Relaxed structures: Al0.375Ga0.625Sb/In0.875Al0.125As on AlSb(001)

Each layer is strained to the substrate's lattice, and an alloy is one quasirandom cell.

Bulk Al0.375Ga0.625Sb, strained in its (001) plane (Al0.375Ga0.625Sb), relaxed in r2SCAN+rVV10:
{"group": "Pm", "cell": {"a": 8.719, "b": 8.719, "c": 12.201, "beta": 90.0}, "sites": [["Al", "1a", 0.5004, 0, 0.5627], ["Al", "1a", 0.9992, 0, 0.062], ["Al", "1a", 0.9995, 0, 0.5631], ["Al", "1b", 0.9997, 0.5, 0.5634], ["Al", "2c", 0.2505, 0.2506, 0.3122], ["Ga", "1a", 0.5007, 0, 0.0617], ["Ga", "1b", 0.5007, 0.5, 0.5631], ["Ga", "1b", 0.5007, 0.5, 0.0619], ["Ga", "1b", 0.9993, 0.5, 0.062], ["Ga", "2c", 0.2506, 0.2506, 0.8131], ["Ga", "2c", 0.7493, 0.2506, 0.3118], ["Ga", "2c", 0.7494, 0.2506, 0.813], ["Sb", "1a", 0.2499, 0, 0.4375], ["Sb", "1a", 0.2512, 0, 0.9372], ["Sb", "1a", 0.7487, 0, 0.9365], ["Sb", "1a", 0.75, 0, 0.4362], ["Sb", "1b", 0.2501, 0.5, 0.9381], ["Sb", "1b", 0.2513, 0.5, 0.4385], ["Sb", "1b", 0.7489, 0.5, 0.4372], ["Sb", "1b", 0.75, 0.5, 0.9375], ["Sb", "2c", 0.5003, 0.2512, 0.688], ["Sb", "2c", 0.5009, 0.25, 0.1863], ["Sb", "2c", 0.999, 0.2513, 0.1872], ["Sb", "2c", 0.9997, 0.25, 0.689]]}

A superlattice of the two layers (12 Al, 24 As, 15 Ga, 21 In and 24 Sb atoms), relaxed in r2SCAN:
96
Lattice="8.7186 0 0 0 8.7186 0 0 0 35.9476" pbc="T T T"
Al 0.005 8.715 0.716
Ga 0.006 4.363 0.78
Ga 4.355 4.363 0.798
Ga 4.355 8.716 0.793
Sb 2.176 4.365 2.301
Sb 6.544 4.364 2.291
Sb 2.168 8.712 2.284
Sb 6.55 8.713 2.275
Al 2.18 2.176 3.815
Al 6.539 2.176 3.81
Ga 2.18 6.54 3.809
Ga 6.539 6.54 3.801
Sb 4.361 2.186 5.347
Sb 8.717 2.177 5.344
Sb 4.361 6.534 5.331
Sb 8.717 6.541 5.329
Ga 4.36 4.365 6.866
Al 8.718 4.362 6.865
Al 4.36 8.717 6.872
Al 8.718 8.715 6.872
Sb 2.188 4.361 8.393
Sb 6.53 4.361 8.394
Sb 2.179 8.715 8.401
Sb 6.539 8.716 8.403
Ga 2.182 2.182 9.918
Ga 6.536 2.182 9.919
Ga 2.182 6.536 9.917
Ga 6.536 6.536 9.918
Sb 0 2.181 11.437
Sb 4.359 2.177 11.435
Sb 0 6.535 11.43
Sb 4.359 6.541 11.429
Ga -0.001 4.364 12.943
Ga 4.359 4.364 12.938
Ga 4.359 8.713 12.949
Al -0.001 8.711 12.979
Sb 2.183 4.363 14.452
Sb 6.535 4.363 14.454
Sb 2.207 8.711 14.493
Sb 6.511 8.711 14.495
Al 2.207 2.195 16.006
Al 6.511 2.195 16.008
Ga 2.206 6.519 15.994
Ga 6.511 6.519 15.999
Sb 0.001 2.178 17.468
Sb 0.002 6.54 17.458
Sb 4.358 2.28 17.568
Sb 4.356 6.443 17.555
In 0 4.361 19.189
Al 4.356 4.361 19.221
In 0.001 8.716 19.195
In 4.357 8.718 19.186
As 2.273 4.352 20.608
As 6.443 4.359 20.594
As 2.181 0.011 20.688
As 6.537 0.004 20.676
In 6.522 2.199 22.148
In 2.195 6.524 22.138
In 6.522 6.523 22.133
In 2.197 2.199 22.18
As 4.361 6.541 23.64
As 8.715 6.53 23.612
As 4.378 2.18 23.685
As 8.699 2.189 23.655
In 4.384 4.381 25.15
In 8.692 4.379 25.141
In 8.692 8.698 25.149
In 4.383 8.699 25.157
As 2.186 0.001 26.618
As 2.177 4.361 26.587
As 6.54 4.464 26.684
As 6.527 8.615 26.713
In 2.203 2.198 28.089
In 6.519 2.196 28.089
In 2.201 6.523 28.089
Al 6.523 6.521 28.089
As 8.617 6.539 29.439
As 0.001 2.177 29.533
As 4.465 6.438 29.526
As 4.362 2.279 29.62
Al 4.382 4.38 30.964
In 8.7 4.383 30.971
In 4.38 8.695 30.973
In 8.698 8.692 30.975
As 2.287 4.382 32.334
As 6.433 4.362 32.381
As 2.181 8.702 32.435
As 6.538 8.718 32.484
In 2.204 2.209 33.878
In 6.518 2.209 33.925
In 2.204 6.513 33.91
In 6.517 6.511 33.928
As 0.013 2.203 35.399
As 4.348 2.184 35.445
As 0.006 6.515 35.404
As 4.355 6.536 35.452
